Relaxed point defects in ZnSn2Se5 (P-1)

Each is one defect in a periodic cell, named by the atoms that it adds and removes. Nearby atoms may have rearranged, and its site needn't be the most stable one. Unless it was free, the lattice is the bulk crystal's, which may come from another functional.

Zn in place of one Sn atom (Se30Sn11Zn7, charge -1, atomic moments summing to 0.7 μB), loosely relaxed in r2SCAN+rVV10:
48
Lattice="-3.3405 9.6472 0.0345 7.797 5.7665 -6.2074 -8.9145 -3.8853 -6.2467" pbc="T T T"
Se -2.172 7.655 -10.996
Se -2.247 3.961 -10.808
Se -5.688 9.416 -10.837
Se -2.085 11.445 -10.775
Zn -1.154 1.853 -10.695
Zn 1.14 5.823 -8.218
Zn -5.583 5.798 -8.058
Se -4.386 3.713 -7.895
Se 2.292 3.708 -7.914
Se -7.979 5.826 -7.862
Se -1.282 5.802 -7.89
Se -7.778 1.885 -7.802
Se -1.098 1.886 -7.774
Se -4.345 7.857 -7.809
Se 2.372 7.869 -7.796
Se 2.249 11.542 -7.753
Se -4.481 -0.058 -7.736
Se -1.136 9.597 -7.719
Sn -8.92 3.841 -6.32
Sn -2.228 3.871 -6.279
Sn 4.443 3.883 -6.291
Sn -5.654 -1.99 -6.182
Zn -8.94 -0.127 -6.204
Sn -5.561 1.94 -6.242
Sn 1.16 1.972 -6.234
Sn -2.204 7.649 -6.162
Sn -5.632 9.548 -6.168
Sn 1.083 9.553 -6.19
Sn 4.535 11.617 -6.205
Sn 4.522 7.659 -6.119
Se -6.731 0.005 -4.674
Se -3.316 1.937 -4.708
Se -3.358 9.631 -4.651
Se 0.035 11.57 -4.688
Se -6.801 3.665 -4.619
Se -0.107 3.674 -4.606
Se -3.171 5.71 -4.551
Se 3.533 5.708 -4.554
Se 3.329 9.636 -4.622
Se -6.778 7.8 -4.514
Se -0.071 7.817 -4.532
Zn -5.58 5.722 -4.381
Zn 1.14 5.738 -4.199
Se -2.377 0.05 -1.666
Se -2.181 7.618 -1.686
Zn -3.3 9.746 -1.739
Se 1.186 2.17 -1.578
Se -2.194 3.849 -1.429

Sn in place of one Se atom (Se29Sn13Zn6, charge -2), relaxed in r2SCAN+rVV10:
48
Lattice="-3.3405 9.6472 0.0345 7.797 5.7665 -6.2074 -8.9145 -3.8853 -6.2467" pbc="T T T"
Se -2.253 7.692 -10.992
Se -2.291 3.96 -10.776
Se -5.696 9.49 -10.805
Se -2.078 11.462 -10.81
Zn -1.101 1.877 -10.68
Zn 1.151 5.765 -8.223
Se -4.466 3.768 -8.144
Zn -5.58 5.895 -8.094
Se -1.227 6.083 -8.101
Se -1.047 1.93 -7.999
Se -4.537 -0.226 -7.904
Se 2.204 3.642 -7.877
Se -7.976 5.776 -7.943
Se 2.372 7.836 -7.847
Se -4.389 7.938 -7.759
Se 2.215 11.5 -7.785
Se -7.678 1.853 -7.729
Se -1.162 9.547 -7.679
Sn -2.176 4.057 -6.877
Sn -8.885 3.881 -6.301
Sn 4.365 3.882 -6.296
Sn -8.836 -0.115 -6.188
Sn -2.425 0.026 -6.215
Sn -8.829 7.614 -6.177
Sn 1.052 9.563 -6.184
Sn -2.247 11.512 -6.175
Sn 4.429 11.722 -6.192
Sn -5.283 1.964 -6.137
Sn -2.267 7.614 -6.052
Sn 4.431 7.596 -6.057
Se -0.272 3.634 -4.699
Se -0.018 11.567 -4.688
Se -6.667 -0.109 -4.617
Se -6.898 3.636 -4.556
Se -3.264 5.374 -4.592
Se 3.3 9.686 -4.641
Se 3.491 5.661 -4.457
Se -0.013 7.745 -4.505
Se -6.761 7.759 -4.468
Se -3.31 9.604 -4.518
Zn -5.667 5.651 -4.337
Zn 1.096 5.641 -4.078
Sn -2.813 2.467 -3.721
Zn -3.302 9.662 -1.916
Se -2.388 0.115 -1.756
Se -2.152 7.541 -1.729
Se 1.224 2.07 -1.618
Se -2.234 3.848 -1.395

Sn in place of one Zn atom (Se30Sn13Zn5, charge +2), relaxed in r2SCAN+rVV10:
48
Lattice="-3.3405 9.6472 0.0345 7.797 5.7665 -6.2074 -8.9145 -3.8853 -6.2467" pbc="T T T"
Se -2.146 7.72 -10.894
Se -2.282 3.949 -10.757
Se -5.699 9.435 -10.822
Se -2.053 11.496 -10.801
Zn -1.12 1.848 -10.695
Zn -5.568 5.794 -8.076
Zn 1.122 5.809 -7.966
Se -4.383 3.713 -7.907
Se 2.295 3.722 -7.883
Se -7.961 5.783 -7.88
Se -1.281 5.816 -7.889
Se -4.463 -0.098 -7.798
Se -7.786 1.898 -7.783
Se -1.058 1.88 -7.845
Se -4.34 7.841 -7.831
Se 2.332 7.878 -7.767
Se -1.106 9.627 -7.72
Se 2.216 11.553 -7.691
Sn -2.199 3.824 -6.358
Sn -5.488 1.9 -6.312
Sn -8.983 3.885 -6.331
Sn -5.573 9.598 -6.267
Sn -8.954 -0.083 -6.225
Sn 1.173 1.957 -6.227
Sn 4.384 3.975 -6.221
Sn -8.976 7.631 -6.25
Sn -2.198 7.685 -6.22
Sn 4.479 7.67 -6.114
Sn 1.03 9.489 -6.107
Sn 4.555 11.627 -6.126
Se -3.306 1.902 -4.758
Se -6.663 -0.018 -4.708
Se -3.366 9.611 -4.667
Se 0.044 11.578 -4.68
Se -6.831 3.55 -4.566
Se -0.141 3.652 -4.614
Se 3.328 9.653 -4.614
Se -3.062 5.687 -4.518
Se 3.489 5.758 -4.49
Se -0.142 7.787 -4.471
Se -6.796 7.89 -4.51
Zn 1.088 5.714 -4.396
Sn -5.568 5.706 -4.105
Zn -3.37 9.693 -1.76
Se -2.428 0.075 -1.65
Se 1.182 2.123 -1.676
Se -2.211 7.589 -1.66
Se -2.274 3.873 -1.463
